Fr3RbBrCl3 (Amm2)

Fr3RbBrCl3 was built from Fr3KBr4 (Cmmm; itself a constructed crystal) by replacing 75% of the Br by Cl in an ordered pattern, then replacing K by Rb.

VASP relaxed the cell in HSE06, with PBE PAW potentials (Cl, Br, Rb_sv, Fr_sv), a 450 eV cutoff, Gaussian smearing of 0.02 eV, 25% exact exchange screened at 0.2 1/Å, and energies, forces and stresses corrected to twice the k-points along each axis by r2SCAN's change. A copy was also relaxed with r2SCAN (VASP) and the machine-learned potential PET-MAD-S 1.6.

Computing times, on virtual CPUs of a shared Intel Xeon server
Method | k-points | One run
HSE06 (VASP) | 2×2×3 | 6.2 min on 2 CPUs
r2SCAN (VASP) | 3×3×5 | 4.6 min on 1 CPU
mBEEF (VASP) | 3×3×5 | 4.4 min on 1 CPU
DD-r2SCANH (VASP) | 2×2×3 | 5.2 min on 2 CPUs
PET-MAD-S 1.6 | n/a | under 1 s on 1 CPU
One run is the wall time to compute the 8-atom cell from scratch, at fixed geometry with those k-points, plus any analysis of its bands, orbitals and charges, which differs between methods. One run of DD-r2SCANH (VASP) leaves out the run for its permittivity. Semilocal runs correct the energies, forces and stresses of HSE06 (VASP) for a coarse k-mesh, and a single run's time leaves them out.

The formation energy's elemental references include the Br2 molecule. Optical values are for the mean permittivity over polarisations, from direct transitions, broadened by 0.1 eV or more, and lack excitons, local fields and phonons. They have a k-mesh of their own (4×4×8), which can leave them a few per cent off. For HSE06 they come from its own bands, often on a coarser mesh. The onset of absorption is not the band gap. In tests on known crystals, it was typically 23% too low in PBEsol and 8% too low in r2SCAN, but 9% too high with the hybrid HSE06. The HSE06 k-mesh is coarse, which can put its gap about 0.05 eV off.

The crystal is orthorhombic (Amm2). Its primitive cell in POSCAR format:
Fr3RbBrCl3
1.0
-7.159 5.0453 0
7.159 5.0453 0
0 0 -5.0276
Rb Br Cl Fr
1 1 3 3
Direct
0.5072 0.5072 0
0.2628 0.2628 0.5
0.737 0.737 0.5
0.7441 0.2563 0
0.2563 0.7441 0
0.9929 0.9929 0
0.9959 0.5038 0.5
0.5038 0.9959 0.5

At 0 K, PBEsol in the program VASP finds a vibration that is very soft or unstable.

Band gap (eV): HSE06 gives 5.28, r2SCAN gives 4.68
Formation energy (eV/atom): HSE06 gives −1.966, r2SCAN gives −2.130, PET-MAD-S 1.6 gives −2.089
Volume per atom (Å³): HSE06 gives 45.40, r2SCAN gives 44.68, PET-MAD-S 1.6 gives 44.61
Onset of strong absorption (10 per μm), in eV: HSE06 gives 6.49, r2SCAN gives 5.78

In HSE06 the gap is nearly direct; the conduction edge is mainly Fr s and Cl s. The hybrid DD-r2SCANH in the program VASP disagrees on the band gap, giving 7.18 eV.